Relaxed crystal structures

Rh2FeSn (Fm-3m), relaxed in r2SCAN:
{"group": "Fm-3m", "cell": {"a": 6.215}, "sites": [["Rh", "8c", 0.25, 0.25, 0.25], ["Fe", "4a", 0, 0, 0], ["Sn", "4b", 0.5, 0.5, 0.5]]}

Co2RuSn (Fm-3m), relaxed in r2SCAN:
{"group": "Fm-3m", "cell": {"a": 6.067}, "sites": [["Co", "8c", 0.25, 0.25, 0.25], ["Ru", "4a", 0, 0, 0], ["Sn", "4b", 0.5, 0.5, 0.5]]}

Co2FePb (Fm-3m), relaxed in r2SCAN:
{"group": "Fm-3m", "cell": {"a": 6.075}, "sites": [["Co", "8c", 0.25, 0.25, 0.25], ["Fe", "4a", 0, 0, 0], ["Pb", "4b", 0.5, 0.5, 0.5]]}
